Relaxed structures from a DFT study of one Li atom on free-standing graphene with a Stone-Wales defect

They can include metastable forms and reference structures, such as a clean host or a free molecule. Learned potentials proposed many of the starting structures, and made any amorphous part.

A slab (C72Li), relaxed in r2SCAN+rVV10:
73
Lattice="14.7285 0 0 -7.3642 12.7552 0 0 0 14" pbc="T T F"
C 6.621 10.074 5.913
C 5.399 10.784 5.912
C 6.689 8.707 6.009
C 4.183 10.153 6.012
C 5.459 8.039 6.122
C 4.22 8.755 6.123
C 7.705 10.928 6.131
C 5.593 12.145 6.146
C 7.949 8.086 6.197
C 3.02 10.936 6.204
C 11.791 0.253 6.339
C 9.128 8.884 6.304
C -5.683 10.339 6.319
C 7.034 12.217 6.287
C 3.126 12.355 6.312
C 5.511 6.672 6.398
C 7.988 6.682 6.354
C 3.012 8.115 6.401
C 1.785 10.266 6.361
C 9.253 0.324 6.467
C 6.762 5.982 6.451
C 9.227 5.988 6.476
C 10.425 6.735 6.517
C -4.354 8.177 6.461
C -3.147 8.91 6.55
C 1.79 8.854 6.455
C 0.565 10.991 6.482
C -4.444 11.075 6.544
C 0.614 12.402 6.522
C 9.284 1.734 6.553
C 11.809 1.688 6.555
C 10.547 2.415 6.572
C 8.041 2.452 6.64
C 10.506 3.849 6.611
C 8.029 3.868 6.613
C 6.792 4.583 6.638
C 9.261 4.566 6.559
C -1.904 8.194 6.639
C 0.564 8.179 6.64
C -0.673 8.893 6.615
C -3.185 10.344 6.572
C -0.683 10.308 6.563
C -1.925 11.028 6.613
C 6.744 0.361 6.661
C 0.308 0.572 6.729
C 6.792 1.772 6.726
C 11.712 4.581 6.697
C -3.068 6.024 6.657
C 4.299 6.026 6.674
C 3.059 6.742 6.675
C -1.871 6.772 6.724
C -1.894 12.439 6.698
C 4.233 0.409 6.844
C 13.042 2.42 6.771
C -1.772 3.87 6.845
C 5.567 3.909 6.836
C 0.591 6.781 6.837
C -4.429 12.515 6.757
C 1.754 0.623 6.939
C -0.355 1.841 6.94
C 5.572 2.494 6.88
C 4.345 4.648 6.923
C -0.636 6.077 6.879
C 1.842 6.094 6.925
C 4.334 1.824 7.004
C -0.599 4.67 7.004
C 1.944 1.972 7.248
C 3.165 2.6 7.213
C 0.719 2.677 7.242
C 0.657 4.049 7.213
C 3.131 4.003 7.168
C 1.889 4.72 7.168
Li -6.241 11.639 8.088

A slab (C72Li), relaxed in r2SCAN+rVV10:
73
Lattice="14.7285 0 0 -7.3642 12.7552 0 0 0 14" pbc="T T F"
C 6.634 10.075 6.018
C 5.405 10.784 6.018
C 6.696 8.698 6.106
C 4.182 10.149 6.106
C 5.464 8.032 6.201
C 4.221 8.75 6.2
C 7.955 8.084 6.304
C 3.021 10.933 6.304
C 7.716 10.93 6.271
C 5.605 12.149 6.271
C 9.133 8.889 6.427
C 7.053 12.219 6.422
C 3.129 12.355 6.427
C 11.789 0.257 6.466
C 6.766 5.977 6.541
C 5.514 6.664 6.476
C 7.992 6.679 6.457
C 3.012 8.109 6.476
C 1.791 8.849 6.54
C -5.675 10.34 6.467
C 1.785 10.262 6.457
C 9.254 0.321 6.585
C 9.231 5.985 6.589
C 10.428 6.733 6.637
C -4.351 8.177 6.585
C 0.565 10.988 6.589
C 0.615 12.399 6.637
C 9.286 1.731 6.673
C 11.811 1.687 6.687
C 10.549 2.413 6.698
C 10.509 3.847 6.734
C 8.032 3.865 6.721
C 6.794 4.579 6.734
C 9.264 4.563 6.673
C 4.3 6.019 6.749
C 3.06 6.735 6.748
C 0.566 8.175 6.734
C -3.147 8.909 6.673
C -0.672 8.89 6.72
C -3.187 10.344 6.698
C -0.683 10.306 6.673
C -1.925 11.026 6.734
C -4.447 11.073 6.687
C 6.744 0.357 6.779
C 6.794 1.768 6.84
C 8.043 2.449 6.754
C 11.715 4.578 6.822
C -3.066 6.021 6.779
C -1.868 6.769 6.84
C -1.903 8.191 6.754
C -1.895 12.436 6.822
C 0.324 0.564 6.897
C 13.049 2.415 6.909
C 5.57 3.904 6.931
C 0.594 6.777 6.931
C -4.435 12.51 6.909
C 4.23 0.404 6.973
C 5.574 2.49 6.989
C -1.768 3.866 6.973
C 4.347 4.644 7.011
C -0.633 6.074 6.989
C 1.846 6.088 7.011
C 1.76 0.615 7.091
C -0.35 1.833 7.091
C 4.336 1.819 7.123
C -0.595 4.666 7.123
C 3.17 2.597 7.332
C 0.661 4.045 7.332
C 3.135 4 7.268
C 1.894 4.717 7.268
C 1.952 1.966 7.382
C 0.724 2.675 7.382
Li 6.335 10.975 7.982

A slab (C72Li), relaxed in r2SCAN+rVV10:
73
Lattice="14.7285 0 0 -7.3642 12.7552 0 0 0 14" pbc="T T F"
C 6.637 10.082 5.896
C 5.411 10.786 5.896
C 5.467 8.042 6.035
C 6.699 8.712 5.96
C 4.226 8.758 6.033
C 4.191 10.16 5.957
C 5.607 12.146 6.146
C 7.956 8.094 6.16
C 3.023 10.938 6.153
C 7.715 10.926 6.161
C 11.79 0.256 6.325
C 5.515 6.672 6.294
C 7.993 6.687 6.3
C 3.014 8.116 6.291
C 9.13 8.895 6.295
C -5.683 10.347 6.344
C 1.786 10.269 6.293
C 7.056 12.207 6.321
C 3.125 12.356 6.287
C 9.253 0.326 6.441
C 6.766 5.984 6.366
C 9.229 5.993 6.44
C -4.353 8.184 6.447
C 1.791 8.855 6.362
C 0.566 10.993 6.433
C 9.284 1.738 6.528
C 9.262 4.572 6.523
C 10.426 6.742 6.494
C -3.147 8.916 6.533
C -0.683 10.312 6.518
C 0.614 12.404 6.488
C 6.744 0.363 6.63
C 11.806 1.697 6.551
C 10.544 2.422 6.561
C 8.042 2.456 6.599
C 8.032 3.872 6.56
C 10.506 3.856 6.593
C 6.794 4.586 6.558
C -3.066 6.029 6.635
C 4.301 6.025 6.555
C 3.061 6.74 6.554
C -1.904 8.198 6.601
C 0.567 8.181 6.556
C -0.671 8.896 6.558
C -3.189 10.35 6.562
C -1.926 11.031 6.59
C -4.449 11.079 6.562
C 6.793 1.774 6.683
C 11.713 4.588 6.681
C -1.868 6.777 6.686
C -1.895 12.441 6.678
C 4.232 0.409 6.832
C 0.333 0.559 6.766
C 13.045 2.43 6.767
C 5.574 2.498 6.822
C -1.769 3.88 6.832
C 5.569 3.911 6.751
C 4.348 4.65 6.821
C -0.631 6.082 6.824
C 1.847 6.094 6.821
C 0.596 6.783 6.751
C -4.432 12.513 6.78
C 1.766 0.622 6.961
C -0.344 1.84 6.961
C 4.338 1.827 6.966
C -0.592 4.676 6.968
C 3.138 4.008 7.088
C 1.897 4.724 7.088
C 1.956 1.975 7.237
C 3.174 2.607 7.17
C 0.733 2.684 7.243
C 0.666 4.054 7.172
Li 13.186 0.42 8.104
